Relaxed surfaces of Ba3VSe5 (P63/mcm)

Miller indices refer to the conventional cell with roughly a = 9.6 Å, c = 18.8 Å. A slab's termination, or an adsorbate's site, needn't be the most stable one. Unless it was free, the lattice is the bulk crystal's, which may come from another functional.

A (10-10) slab (18 Ba, 30 Se and 6 V atoms, net moment 14 μB), relaxed in r2SCAN+rVV10:
54
Lattice="9.6205 0 0 0 18.5884 0 0 0 22.116" pbc="T T F"
Ba 2.673 1.528 8.049
Ba 6.74 4.647 8.045
Ba 2.673 7.766 8.049
Ba 6.947 10.822 8.049
Ba 2.881 13.941 8.045
Ba 6.947 17.06 8.049
Se 0.02 3.405 8.246
Se 0.02 5.89 8.246
Se 9.6 12.699 8.246
Se 9.6 15.184 8.246
Se 0 0 8.436
Se 0 9.294 8.436
Se 5.778 1.558 9.16
Se 3.772 4.647 9.163
Se 5.778 7.736 9.16
Se 3.842 10.853 9.16
Se 5.849 13.941 9.163
Se 3.842 17.03 9.16
V 4.81 0 11.058
Se 2.638 1.56 11.058
Ba 8.414 1.585 11.058
V 4.789 3.104 11.058
Ba 1.233 4.647 11.058
Se 6.964 4.647 11.058
V 4.789 6.19 11.058
Se 2.638 7.734 11.058
Ba 8.414 7.709 11.058
V 4.81 9.294 11.058
Ba 1.206 10.879 11.058
Se 6.982 10.854 11.058
V 4.832 12.398 11.058
Se 2.656 13.941 11.058
Ba 8.388 13.941 11.058
V 4.832 15.485 11.058
Ba 1.206 17.004 11.058
Se 6.982 17.028 11.058
Se 5.778 1.558 12.956
Se 3.772 4.647 12.953
Se 5.778 7.736 12.956
Se 3.842 10.853 12.956
Se 5.849 13.941 12.953
Se 3.842 17.03 12.956
Se 0 0 13.68
Se 0 9.294 13.68
Se 0.02 3.405 13.87
Se 0.02 5.89 13.87
Se 9.6 12.699 13.87
Se 9.6 15.184 13.87
Ba 2.673 1.528 14.067
Ba 6.74 4.647 14.072
Ba 2.673 7.766 14.067
Ba 6.947 10.822 14.067
Ba 2.881 13.941 14.072
Ba 6.947 17.06 14.067

A (10-10) slab with H added as an adsorbate (18 Ba, 1 H, 30 Se and 6 V atoms, net moment 15 μB), relaxed in r2SCAN+rVV10 with the first 36 atoms held:
55
Lattice="9.6205 0 0 0 18.5884 0 0 0 22.116" pbc="T T F"
Ba 2.673 1.528 6.799
Ba 6.74 4.647 6.795
Ba 2.673 7.766 6.799
Ba 6.947 10.822 6.799
Ba 2.881 13.941 6.795
Ba 6.947 17.06 6.799
Se 0.02 3.405 6.996
Se 0.02 5.89 6.996
Se 9.6 12.699 6.996
Se 9.6 15.184 6.996
Se 0 0 7.186
Se 0 9.294 7.186
Se 5.778 1.558 7.91
Se 3.772 4.647 7.913
Se 5.778 7.736 7.91
Se 3.842 10.853 7.91
Se 5.849 13.941 7.913
Se 3.842 17.03 7.91
V 4.81 0 9.808
Se 2.638 1.56 9.808
Ba 8.414 1.585 9.808
V 4.789 3.104 9.808
Ba 1.233 4.647 9.808
Se 6.964 4.647 9.808
V 4.789 6.19 9.808
Se 2.638 7.734 9.808
Ba 8.414 7.709 9.808
V 4.81 9.294 9.808
Ba 1.206 10.879 9.808
Se 6.982 10.854 9.808
V 4.832 12.398 9.808
Se 2.656 13.941 9.808
Ba 8.388 13.941 9.808
V 4.832 15.485 9.808
Ba 1.206 17.004 9.808
Se 6.982 17.028 9.808
Se 5.802 1.56 11.728
Se 3.765 4.639 11.735
Se 5.856 13.946 11.735
Se 3.817 17.03 11.727
Se 5.856 7.753 11.759
Se 3.761 10.838 11.76
Se 0.002 18.58 12.462
Se 0.027 3.323 12.632
Se 9.597 15.298 12.632
Se 0.074 5.785 12.682
Se 9.535 12.828 12.697
Ba 2.721 1.488 12.811
Ba 6.741 4.599 12.815
Ba 2.824 7.599 12.802
Se 9.59 9.209 12.757
H 0.777 10.449 12.831
Ba 6.789 10.954 12.802
Ba 2.881 14.004 12.814
Ba 6.895 17.104 12.812
